Relaxed surfaces of Sr2Si2N6PNa (P21/c)

Miller indices refer to the conventional cell with roughly a = 17.9 Å, b = 7.2 Å, c = 5.4 Å, beta = 114.0°. A slab's termination, or an adsorbate's site, needn't be the most stable one. Unless it was free, the lattice is the bulk crystal's, which may come from another functional.

A (100) slab (24 N, 4 Na, 4 P, 8 Si and 8 Sr atoms), relaxed in PBEsol:
48
Lattice="5.3607 0 0 0 7.191 0 0 0 30.3064" pbc="T T F"
Na 4.962 0.63 7.926
Na 2.281 2.966 7.926
N 2.534 0.536 8.565
N 5.214 3.059 8.565
N 3.337 5.002 8.689
N 0.656 5.785 8.689
P 4.925 4.605 9.099
P 2.245 6.182 9.099
Si 2.534 1.018 10.262
Si 5.215 2.577 10.262
N 5.062 4.286 10.77
N 2.382 6.5 10.77
N 3.927 1.698 10.944
N 1.247 1.898 10.944
Sr 2.55 4.082 11.475
Sr 5.231 6.704 11.475
Sr 2.566 0.507 13.276
Sr 5.246 3.089 13.276
N 1.194 5.272 13.839
N 3.874 5.514 13.839
N 0.023 0.693 14.04
N 2.703 2.902 14.04
Si 2.606 4.608 14.523
Si 5.287 6.179 14.523
Si 0.074 1.012 15.783
Si 2.754 2.583 15.783
N 2.658 4.289 16.266
N 5.338 6.498 16.266
N 1.486 1.677 16.467
N 4.167 1.919 16.467
Sr 0.114 4.102 17.031
Sr 2.795 6.684 17.031
Sr 0.13 0.486 18.832
Sr 2.811 3.109 18.832
N 4.114 5.293 19.362
N 1.434 5.493 19.362
N 2.979 0.691 19.536
N 0.299 2.905 19.536
Si 0.146 4.614 20.044
Si 2.826 6.173 20.044
P 3.116 1.009 21.208
P 0.435 2.586 21.208
N 4.704 1.406 21.617
N 2.024 2.189 21.617
N 0.147 4.132 21.741
N 2.827 6.655 21.741
Na 3.079 4.225 22.381
Na 0.399 6.561 22.381

A (320) slab (96 N, 16 Na, 16 P, 32 Si and 32 Sr atoms), relaxed in PBEsol with the first 72 atoms held:
192
Lattice="5.3607 0 0 -1.9129 39.2449 0 0 0 27.3444" pbc="T T F"
N 0.243 17.816 11.547
N -0.482 30.825 11.552
N 3.565 28.088 11.702
P 4.81 9.24 11.819
Si -1.087 22.309 11.833
N 5.089 2.038 11.853
N 4.384 15.118 11.86
Si 3.519 35.324 11.86
Sr 2.558 1.348 12.041
N 0.689 4.612 11.958
Sr 1.835 14.378 12.119
Na 3.964 25.502 12.052
Sr 3.337 38.559 12.222
Sr 4.527 12.345 12.3
Na 1.208 27.436 12.289
N 1.035 9.082 12.382
P 2.275 4.453 12.522
N 1.995 11.655 12.488
Si 1.652 17.614 12.481
Si 0.898 30.629 12.508
N 0.788 37.819 12.481
N 1.607 24.85 12.639
N 0.293 22.113 12.789
N -0.432 35.122 12.794
N 2.974 22.201 12.923
N 3.715 9.513 13.037
N 2.248 35.25 12.988
Na 4.921 6.573 13.105
P 2.129 10.093 13.115
Sr 4.293 19.489 13.06
Si 1.594 23.157 13.121
Sr 3.57 32.479 13.077
Si 0.839 36.187 13.171
N 2.563 5.776 13.472
N 1.745 18.958 13.637
N 1.039 32.033 13.636
N 2.409 3.259 13.709
N 1.703 16.334 13.707
N 0.885 29.516 13.872
Si 1.854 12.135 14.223
P 1.318 25.199 14.229
Na 3.888 28.719 14.239
Si 0.696 38.35 14.173
Sr -0.122 2.813 14.267
Sr 4.515 15.803 14.284
N -0.267 25.779 14.307
N 1.2 0.042 14.357
N 0.474 13.091 14.422
N 3.88 0.17 14.551
N 3.154 13.179 14.555
N 1.841 10.442 14.706
Si 2.55 4.663 14.836
P 1.173 30.839 14.822
Si 1.795 17.678 14.863
N 1.453 23.637 14.857
N 0.747 36.717 14.863
Sr -1.079 22.947 15.045
N 2.413 26.21 14.962
Na 2.24 7.856 15.056
Sr 3.559 35.977 15.122
Sr 1.613 20.914 15.225
Na 4.844 9.79 15.292
Sr 0.89 33.943 15.303
N 2.759 30.68 15.386
Si 4.534 12.983 15.512
N -0.936 20.174 15.485
P 3.999 26.052 15.526
N 3.719 33.254 15.491
Si 3.376 39.213 15.485
N -0.117 7.204 15.642
N 3.93 4.467 15.793
N 3.205 17.476 15.797
Sr 3.313 37.777 8.051
N 0.467 38.169 8.15
Sr 4.464 11.396 8.181
N 1.58 11.912 8.274
Na 3.883 24.905 8.287
N 0.865 25.249 8.293
N 2.339 35.062 8.32
N 2.628 6.025 8.356
Si 2.351 7.638 8.392
N 3.507 8.899 8.411
P 1.312 20.905 8.387
N -0.228 21.479 8.376
Si 1.095 33.931 8.376
Na 5.063 5.623 8.578
N 1.181 32.281 8.597
N 1.499 19.359 8.738
N -0.305 34.68 8.835
N 0.893 8.27 8.915
N 2.452 21.952 8.947
Si 2.723 0.281 9.013
Si 1.962 13.245 9.129
Sr 4.24 18.945 9.127
Sr 3.725 32.111 9.077
Na 2.394 3.848 9.2
P 1.228 26.462 9.154
Sr 1.608 16.816 9.343
N 2.819 26.732 9.435
Sr 0.99 29.934 9.374
N 4.332 0.422 9.542
Si 4.743 8.605 9.538
N 4.306 16.349 9.468
P 4.028 21.911 9.53
N 3.69 29.366 9.475
Si 3.548 34.987 9.505
N 5.145 3.373 9.633
N 3.568 13.414 9.665
N 1.654 1.299 9.778
N 0.929 14.402 9.818
N 0.17 27.438 9.933
Si 0.019 1.695 10.009
Si 4.6 14.708 10.036
Sr 0.8 36.662 10.028
Sr 2.009 10.234 10.078
Na 1.305 23.804 10.05
P 3.856 27.839 10.079
N -1.115 23.303 10.383
N 4.785 10.293 10.526
N 3.526 36.468 10.515
N 4.159 20.806 10.788
N 3.356 33.857 10.847
N 4.415 7.84 11.072
P 4.927 3.638 11.23
Si 4.304 16.762 11.19
Si 3.575 29.807 11.231
Na 2.127 6.972 11.265
Sr 1.606 20.394 11.336
Sr 0.864 33.371 11.349
N 3.368 4.19 11.363
N 2.927 17.747 11.384
N 2.19 30.728 11.429
N 1.258 4.564 15.915
Sr 2.584 1.921 15.995
Sr 1.842 14.898 16.009
N 0.521 17.545 15.961
N 0.079 31.102 15.982
Si -0.127 5.485 16.113
Na 1.321 28.32 16.08
P -1.479 31.654 16.115
Si -0.856 18.53 16.154
N -0.967 27.452 16.273
N 0.092 1.435 16.497
N 4.65 14.486 16.556
N 4.024 24.999 16.818
N 3.37 38.069 16.83
N 4.563 11.989 16.961
P 4.952 7.453 17.265
Na 2.143 11.488 17.294
Si 4.209 20.584 17.308
Sr 1.439 25.058 17.266
Si 3.429 33.597 17.336
Sr 0.735 37.875 17.316
N 3.278 7.854 17.412
N 2.519 20.89 17.526
N 1.793 33.993 17.566
N -0.121 21.878 17.679
N 3.664 31.919 17.712
Si 5.261 0.305 17.839
P -0.58 13.381 17.814
Si -1.295 26.687 17.806
N -0.884 34.87 17.802
N -0.243 5.926 17.869
N 0.629 8.56 17.909
N -0.858 18.943 17.877
Sr 2.458 5.358 17.971
Sr 1.84 18.476 18.002
Na 1.054 31.444 18.144
P 2.219 8.83 18.19
Sr -0.792 16.347 18.218
Si 1.486 22.047 18.215
Sr 5.084 3.18 18.268
Si 0.725 35.011 18.331
N 0.996 13.34 18.398
N 2.555 27.021 18.43
N 3.753 0.612 18.509
N 1.949 15.933 18.607
N 2.267 3.011 18.748
Na 3.745 29.669 18.766
N -0.059 26.393 18.933
N 1.109 0.23 19.024
Si 2.353 1.361 18.968
N 3.676 13.813 18.969
P 2.135 14.387 18.957
Si 1.097 27.654 18.952
N 0.82 29.267 18.988
N 2.583 10.043 19.051
Na -0.435 10.387 19.058
N 1.868 23.38 19.07
Sr -1.016 23.896 19.164
N 1.068 36.368 19.195
Sr -1.778 36.759 19.293

A (11-1) slab (72 N, 12 Na, 12 P, 24 Si and 24 Sr atoms), relaxed in PBEsol with the first 54 atoms held:
144
Lattice="8.9693 0 0 1.0304 16.45 0 0 0 28.3719" pbc="T T F"
Na 4.997 7.068 11.881
Si 6.534 0.209 11.991
Sr 6.065 3.268 11.962
P 4.617 10.005 11.983
N 7.304 6.037 12.106
N 3.026 9.549 12.124
Si 8.933 11.08 12.292
N 4.805 11.623 12.428
N 9.348 9.378 12.475
Na 1.523 7.004 12.631
Sr 9.342 14.072 12.874
N 7.554 11.708 13.041
N 5.664 9.328 13.07
P 1.771 9.902 13.2
N 1.422 11.554 13.246
Si 3.263 4.39 13.324
N 3.129 14.606 13.266
Sr 3.695 1.345 13.367
Si 6.094 10.977 13.515
Sr 5.662 14.022 13.472
N 6.228 0.76 13.573
N 7.935 3.813 13.593
P 7.586 5.464 13.639
N 1.803 3.659 13.798
N 3.693 6.038 13.77
Sr 8.984 1.295 13.965
Na 7.834 8.362 14.208
N 4.552 3.744 14.411
N 8.978 5.988 14.364
Si 0.424 4.287 14.547
N 6.331 5.817 14.715
N 2.053 9.329 14.733
Si 2.822 15.158 14.848
P 4.74 5.362 14.856
Sr 3.292 12.098 14.877
Na 4.36 8.299 14.958
N 5.824 11.536 15.087
N 7.509 14.65 15.072
Si 7.222 16.4 15.068
N 2.019 0.425 15.226
N 1.34 14.437 15.269
Sr 8.522 12.052 15.431
Sr 6.6 2.954 15.69
N 4.813 0.568 15.853
N 4.134 14.58 15.896
N 0.329 3.47 16.035
N 7.613 0.356 16.05
Si 8.931 15.056 16.054
Sr 2.861 2.907 16.245
Na 1.793 6.707 16.163
P 1.413 9.644 16.265
Si 4.361 16.298 16.274
N 4.1 5.676 16.389
N 8.791 9.188 16.407
N 5.951 9.662 7.984
P 7.34 10.347 8.298
Si 2.853 11.209 8.344
N 3.308 9.586 8.441
N 7.58 11.926 8.397
N 1.499 12.113 8.361
Sr 4.336 14.395 8.404
Na 4.689 7.39 8.55
N 6.454 15.444 8.787
N 8.664 9.664 8.867
N 4.353 11.847 8.923
N 0.287 0.441 8.957
P 4.758 10.186 8.998
Sr 8.949 14.551 9.035
Sr 7.078 1.488 9.109
Si 9.137 11.391 9.169
N 4.903 3.89 9.259
P 1.633 5.635 9.286
N 2.031 3.99 9.419
Si 6.275 4.776 9.351
Sr 3.101 1.61 9.553
N 6.729 6.386 9.606
N 3.115 6.249 9.915
Na 1.795 8.475 10.014
N 7.63 4.069 10.135
Si 3.531 4.567 10.146
Si 6.085 15.639 10.441
N 5.218 9.694 10.472
Si 0.414 0.146 10.622
P 7.92 5.695 10.621
N 0.513 6.074 10.565
Sr 6.494 12.577 10.673
N 9.099 11.869 10.773
N 4.596 14.781 10.848
Na 7.526 8.565 10.909
N 1.724 14.843 10.881
N 5.207 0.869 10.995
Sr 2.73 12.492 11.199
Sr 0.778 3.241 11.423
N 8.05 0.889 11.501
N 1.868 0.666 11.571
N 7.333 14.96 11.551
N 3.613 3.892 11.718
Si 3.191 15.367 11.707
Si 5.754 10.748 16.649
N 1.613 11.256 16.693
Na 7.378 6.731 16.762
N 6.18 9.055 16.823
Sr 6.156 13.656 17.203
N 2.514 8.957 17.283
N 4.359 11.379 17.433
N 7.244 11.247 17.508
Si 9.063 4.017 17.615
P 7.612 9.572 17.563
N 8.76 14.275 17.57
Sr 0.501 1.08 17.655
Sr 2.424 13.655 17.807
N 2.871 0.295 17.862
N 4.767 3.462 17.925
P 4.434 5.106 17.903
Si 2.849 10.608 17.876
N 0.513 5.688 17.97
N 7.607 3.303 18.145
Na 4.573 7.873 18.114
Sr 5.962 1.06 18.295
N 5.857 5.685 18.502
N 1.474 3.39 18.572
Si 6.234 4.007 18.924
N 3.168 5.546 18.877
N 8.068 9.086 19.009
P 1.618 5.019 19.075
Na 1.298 8.122 19.135
Si 8.637 14.726 19.213
Sr 9.056 11.569 19.369
N 7.918 0.027 19.533
N 2.486 11.012 19.463
N 4.394 14.369 19.479
Si 4.018 16.156 19.452
Na 7.736 6.711 19.733
N 7.2 13.977 19.832
Sr 4.597 11.875 19.935
N 1.138 14.179 20.027
Si 5.89 14.95 20.076
N 4.555 0.153 20.164
Sr 3.686 2.76 20.209
Si 1.395 15.83 20.251
N 1.686 0.368 20.381
N 6.127 3.364 20.473
N 0.926 5.237 20.504
Sr 8.536 2.974 20.624

A (11-1) slab (72 N, 12 Na, 12 P, 24 Si and 24 Sr atoms), relaxed in PBEsol with the first 54 atoms held:
144
Lattice="8.9693 0 0 1.0304 16.45 0 0 0 28.3719" pbc="T T F"
Na 4.997 7.068 11.881
Si 6.534 0.209 11.991
Sr 6.065 3.268 11.962
P 4.617 10.005 11.983
N 7.304 6.037 12.106
N 3.026 9.549 12.124
Si 8.933 11.08 12.292
N 4.805 11.623 12.428
N 9.348 9.378 12.475
Na 1.523 7.004 12.631
Sr 9.342 14.072 12.874
N 7.554 11.708 13.041
N 5.664 9.328 13.07
P 1.771 9.902 13.2
N 1.422 11.554 13.246
Si 3.263 4.39 13.324
N 3.129 14.606 13.266
Sr 3.695 1.345 13.367
Si 6.094 10.977 13.515
Sr 5.662 14.022 13.472
N 6.228 0.76 13.573
N 7.935 3.813 13.593
P 7.586 5.464 13.639
N 1.803 3.659 13.798
N 3.693 6.038 13.77
Sr 8.984 1.295 13.965
Na 7.834 8.362 14.208
N 4.552 3.744 14.411
N 8.978 5.988 14.364
Si 0.424 4.287 14.547
N 6.331 5.817 14.715
N 2.053 9.329 14.733
Si 2.822 15.158 14.848
P 4.74 5.362 14.856
Sr 3.292 12.098 14.877
Na 4.36 8.299 14.958
N 5.824 11.536 15.087
N 7.509 14.65 15.072
Si 7.222 16.4 15.068
N 2.019 0.425 15.226
N 1.34 14.437 15.269
Sr 8.522 12.052 15.431
Sr 6.6 2.954 15.69
N 4.813 0.568 15.853
N 4.134 14.58 15.896
N 0.329 3.47 16.035
N 7.613 0.356 16.05
Si 8.931 15.056 16.054
Sr 2.861 2.907 16.245
Na 1.793 6.707 16.163
P 1.413 9.644 16.265
Si 4.361 16.298 16.274
N 4.1 5.676 16.389
N 8.791 9.188 16.407
N 5.952 9.663 7.983
P 7.34 10.349 8.298
Si 2.853 11.208 8.344
N 3.309 9.586 8.441
N 7.581 11.928 8.397
N 1.5 12.114 8.361
Sr 4.336 14.393 8.405
Na 4.69 7.387 8.547
N 6.453 15.446 8.786
N 8.665 9.665 8.866
N 4.353 11.847 8.923
N 0.283 0.436 8.958
P 4.759 10.186 8.998
Sr 8.945 14.55 9.036
Sr 7.075 1.49 9.111
Si 9.138 11.392 9.169
N 4.907 3.886 9.264
P 1.635 5.634 9.275
N 2.035 3.987 9.416
Si 6.277 4.775 9.353
Sr 3.106 1.614 9.55
N 6.733 6.384 9.606
N 3.119 6.246 9.91
Na 1.798 8.466 10.011
N 7.632 4.066 10.137
Si 3.53 4.566 10.146
Si 6.085 15.639 10.44
N 5.219 9.694 10.472
Si 0.413 0.146 10.624
P 7.926 5.693 10.621
N 0.519 6.067 10.569
Sr 6.494 12.576 10.674
N 9.1 11.87 10.773
N 4.597 14.78 10.849
Na 7.525 8.563 10.905
N 1.725 14.843 10.88
N 5.207 0.868 10.995
Sr 2.73 12.491 11.199
Sr 0.783 3.244 11.418
N 8.051 0.889 11.503
N 7.334 14.96 11.549
N 1.869 0.666 11.57
N 3.613 3.892 11.72
Si 3.192 15.368 11.707
Si 5.755 10.746 16.646
Na 7.337 6.746 16.72
N 1.613 11.254 16.692
N 6.177 9.052 16.821
Sr 6.152 13.658 17.201
N 2.517 8.957 17.281
N 4.359 11.375 17.427
N 7.243 11.247 17.504
Sr 0.49 1.034 17.634
Si 9.057 4.015 17.637
P 7.606 9.573 17.569
N 8.754 14.287 17.574
Sr 2.421 13.646 17.821
N 2.885 0.283 17.865
N 4.813 3.441 17.903
P 4.474 5.077 17.888
Si 2.848 10.612 17.877
N 7.628 3.241 18.147
Na 4.537 7.861 18.068
N 0.532 5.62 18.222
Sr 5.899 1.055 18.298
N 1.512 3.283 18.453
N 5.898 5.662 18.472
Si 6.27 3.981 18.93
N 3.223 5.468 18.873
Na 1.19 8.046 18.954
N 8.041 9.092 19.022
P 1.738 4.823 19.115
Si 8.612 14.719 19.221
Sr 9.051 11.555 19.383
N 2.489 11.038 19.458
N 4.373 14.364 19.486
Si 4.009 16.161 19.461
N 7.894 0.02 19.566
Na 7.549 6.811 19.65
N 7.176 13.966 19.829
Sr 4.614 11.872 19.923
N 1.111 14.157 20.031
Si 5.867 14.941 20.089
N 4.537 0.142 20.198
Sr 3.688 2.843 20.344
Si 1.379 15.802 20.257
N 1.655 0.357 20.37
N 6.161 3.377 20.491
Sr 8.491 2.689 20.634
N 1.461 4.393 20.649

A (11-1) slab (72 N, 12 Na, 12 P, 24 Si and 24 Sr atoms), relaxed in PBEsol with the first 57 atoms held:
144
Lattice="8.9693 0 0 1.0304 16.45 0 0 0 28.487" pbc="T T F"
N 7.338 14.942 11.844
N 1.848 0.717 11.998
N 3.533 3.831 11.983
Si 3.166 15.417 12.002
Na 4.997 7.068 12.111
Si 6.534 0.209 12.222
Sr 6.065 3.268 12.192
P 4.617 10.005 12.213
N 7.304 6.037 12.337
N 3.026 9.549 12.355
Si 8.933 11.08 12.523
N 9.348 9.378 12.706
N 4.805 11.623 12.658
Na 1.523 7.004 12.862
Sr 9.342 14.072 13.105
N 5.664 9.328 13.3
N 7.554 11.708 13.271
P 1.771 9.902 13.43
N 1.422 11.554 13.477
N 3.129 14.606 13.497
Sr 3.695 1.345 13.597
Si 3.263 4.39 13.555
Si 6.094 10.977 13.745
Sr 5.662 14.022 13.703
N 6.228 0.76 13.803
N 7.935 3.813 13.823
P 7.586 5.464 13.87
N 1.803 3.659 14.029
N 3.693 6.038 14
Sr 8.984 1.295 14.195
Na 7.834 8.362 14.438
N 4.552 3.744 14.642
N 8.978 5.988 14.594
Si 0.424 4.287 14.777
N 6.331 5.817 14.945
N 2.053 9.329 14.963
P 4.74 5.362 15.087
Sr 3.292 12.098 15.108
Si 2.822 15.158 15.078
Na 4.36 8.299 15.189
N 5.824 11.536 15.317
N 7.509 14.65 15.302
Si 7.222 16.4 15.298
N 2.019 0.425 15.456
N 1.34 14.437 15.5
Sr 8.522 12.052 15.662
Sr 6.6 2.954 15.921
N 4.813 0.568 16.083
N 4.134 14.58 16.126
N 7.613 0.356 16.281
N 0.329 3.47 16.265
Si 8.931 15.056 16.285
Na 1.793 6.707 16.394
Sr 2.861 2.907 16.475
P 1.413 9.644 16.496
Si 4.361 16.298 16.504
N 4.1 5.676 16.62
N 7.094 3.716 7.832
Sr 0.497 3.566 7.889
N 1.169 5.989 8.174
Na 8.352 7.308 8.157
N 5.926 9.681 8.193
P 7.294 10.388 8.525
Si 2.839 11.207 8.584
N 1.479 12.103 8.569
N 3.285 9.582 8.675
N 7.572 11.949 8.658
Sr 4.235 14.443 8.732
Na 4.702 7.118 8.781
N 8.622 9.653 9.028
N 6.428 15.331 9.087
Si 6.548 4.526 9.209
P 4.73 10.166 9.233
N 4.331 11.843 9.178
N 0.577 1.001 9.301
Sr 6.977 1.567 9.297
Si 9.137 11.372 9.39
Sr 8.805 14.499 9.437
P 1.679 5.675 9.63
N 5.025 3.945 9.727
N 2.123 4.021 9.691
N 6.886 6.247 9.692
Sr 3.193 1.711 9.955
N 3.129 6.264 10.278
Na 1.935 8.44 10.321
Si 3.63 4.593 10.445
N 7.761 4.012 10.473
N 5.222 9.69 10.701
Si 6.066 15.605 10.728
P 7.918 5.628 10.831
N 0.537 6.095 10.842
Si 0.478 0.305 10.859
Sr 6.447 12.554 10.911
N 9.101 11.866 10.993
N 1.76 14.962 11.009
N 4.575 14.793 11.161
N 5.194 0.833 11.253
Na 7.543 8.469 11.253
Sr 2.741 12.526 11.448
N 8.037 0.859 11.719
Sr 0.807 3.256 11.692
N 8.787 9.246 16.463
Si 5.738 10.737 16.857
N 1.614 11.252 16.937
N 6.206 9.066 17.008
Na 7.482 6.859 17.144
Sr 6.157 13.629 17.398
N 2.456 8.934 17.551
P 7.65 9.633 17.694
N 4.343 11.328 17.65
N 7.227 11.29 17.678
N 8.746 14.232 17.778
Si 9.163 4.059 17.857
Sr 0.45 1.09 17.963
Sr 2.399 13.578 18.038
N 2.917 0.358 18.103
Si 2.827 10.586 18.129
P 4.408 5.21 18.157
N 4.827 3.506 18.334
N 0.549 5.698 18.286
N 7.681 3.284 18.412
Na 4.632 8.011 18.431
Sr 5.934 0.984 18.487
Si 6.372 4.207 18.737
N 5.892 5.807 18.659
N 1.584 3.433 18.751
N 3.23 5.681 19.135
N 8.134 9.246 19.145
Na 1.018 7.953 19.252
P 1.704 5.059 19.374
Si 8.63 14.66 19.423
Sr 9.063 11.538 19.622
N 4.43 14.311 19.631
Si 4.024 16.046 19.628
N 2.514 11.054 19.706
N 8.901 16.402 19.713
Sr 4.666 11.817 20.122
N 7.202 13.901 20.061
Sr 3.1 2.433 20.304
N 1.134 14.143 20.252
Si 5.909 14.894 20.289
N 4.543 0.095 20.391
N 1.689 0.281 20.529
Si 1.347 15.803 20.463

A (21-1) slab (72 N, 12 Na, 12 P, 24 Si and 24 Sr atoms), relaxed in PBEsol with the first 58 atoms held:
144
Lattice="8.9693 0 0 -2.1736 16.6491 0 0 0 28.2033" pbc="T T F"
N 0.463 1.674 11.799
N 7.756 4.773 11.842
Si 3.628 5.333 11.833
P 7.944 6.451 11.856
Sr 0.373 15.111 11.931
Sr 3.219 2.291 12.04
P 4.617 10.951 12.116
Si -0.036 12.069 12.138
N 4.805 12.629 12.13
N 3.129 15.728 12.173
N 3.026 10.547 12.37
Sr 5.662 15.216 12.522
N -1.415 12.869 12.7
Na 4.997 8.087 12.773
N 0.379 10.472 12.753
N 1.422 12.773 12.938
Sr 0.834 4.338 13.281
N 7.304 7.149 13.256
N 5.664 10.577 13.34
P 1.771 11.165 13.318
Si 6.094 12.284 13.346
Si 0.426 1.275 13.452
N 5.223 1.775 13.483
N 3.533 4.926 13.481
Na 1.523 8.218 13.515
Si 4.996 0.018 13.559
Sr 6.065 4.436 13.829
N -1.46 16.234 13.906
N 8.017 2.075 14.052
N 1.34 16.08 14.152
N 1.848 1.92 14.297
Sr 3.292 13.719 14.375
Si 6.534 1.487 14.644
Na -1.135 9.936 14.689
N 5.824 13.229 14.722
N 4.134 16.379 14.72
Si 2.135 0.23 14.751
Si 3.263 5.87 14.857
P 7.586 6.989 14.885
N 3.693 7.578 14.863
N 2.053 11.006 14.947
Sr -0.447 13.816 14.922
N 7.935 5.381 15.265
Na 4.36 10.068 15.43
N 1.803 5.285 15.503
N 0.008 7.682 15.45
Sr 3.695 2.939 15.681
N 6.331 7.607 15.833
N 6.228 2.427 16.03
N 4.552 5.525 16.073
Si 0.424 6.085 16.065
P 4.74 7.203 16.087
Sr 6.138 15.863 16.163
Sr 0.015 3.044 16.272
P 1.413 11.704 16.347
Si 5.729 12.822 16.37
N 1.601 13.382 16.361
N -0.075 16.481 16.404
Sr 4.298 14.214 7.546
N 6.375 15.033 7.808
N 1.495 12.02 8.055
N -1.379 11.907 8.174
N 5.943 9.6 8.316
Si 2.847 11.146 8.293
Sr -0.347 14.527 8.273
P 7.311 10.368 8.461
N 4.338 11.922 8.699
Na -0.612 7.292 8.837
N 3.305 9.608 8.808
Sr 4.591 3.529 9.015
Si 0.182 11.542 9.041
N 6.809 4.252 9.128
N -0.334 9.793 9.144
N 1.264 6.129 9.16
P 4.745 10.335 9.193
Si 6.015 15.961 9.185
N 8.248 1.024 9.389
Sr 0.31 3.803 9.354
Si 3.532 0.458 9.561
N 2.17 1.366 9.625
Na 4.696 7.457 9.581
N 1.704 15.443 9.656
N 4.546 15.186 9.844
N 4.99 1.13 10.095
Sr 6.42 13.094 10.183
Si 0.667 0.758 10.36
N -1.591 15.613 10.405
Si 6.534 5.118 10.535
N 0.147 12.438 10.459
Si 3.244 16.073 10.484
P 1.721 6.123 10.661
N 6.89 6.87 10.665
Na 1.867 8.922 10.658
N 5.224 10.261 10.736
Sr 2.75 13.134 10.733
N 2.166 4.543 11.156
N 5.029 4.566 11.222
N 3.148 6.89 11.228
Sr 6.984 2.253 11.315
Na 7.516 9.247 11.556
N 0.569 6.837 11.785
N -0.182 11.318 16.419
Na 1.841 8.908 16.648
Sr 2.373 15.901 16.888
N 6.209 11.264 16.976
N 4.328 13.589 16.981
N 7.191 13.611 17.047
Sr 6.607 5.021 17.47
N 4.133 7.894 17.467
Na 7.49 9.232 17.546
N 2.467 11.284 17.539
P -1.334 12.031 17.542
Si 6.113 2.081 17.72
N 0.241 5.716 17.745
Si 2.823 13.037 17.668
Si 1.894 0.747 17.843
N 1.979 2.542 17.798
Sr 2.937 5.06 18.02
N 6.54 0.375 18.108
N 4.811 2.968 18.359
N 7.653 2.712 18.548
N 0.391 0.14 18.578
Si 7.999 1.047 18.642
Na 4.661 10.697 18.622
N 3.282 0.481 18.815
Sr 0.078 14.351 18.849
Si 3.342 2.193 19.018
P 4.612 7.819 19.011
N -0.876 12.025 19.043
N 0.721 8.362 19.059
N 2.548 13.902 19.075
Si 0.206 6.612 19.162
Sr 4.766 14.625 19.188
N 6.052 8.547 19.396
Na 0.999 10.862 19.366
N 5.019 6.233 19.504
P 2.046 7.787 19.742
Sr 0.735 3.628 19.93
Si 6.51 7.008 19.911
N 3.414 8.554 19.887
N 1.767 6.248 20.029
N 7.862 6.134 20.149
N 2.982 3.122 20.395
Sr 5.059 3.941 20.658
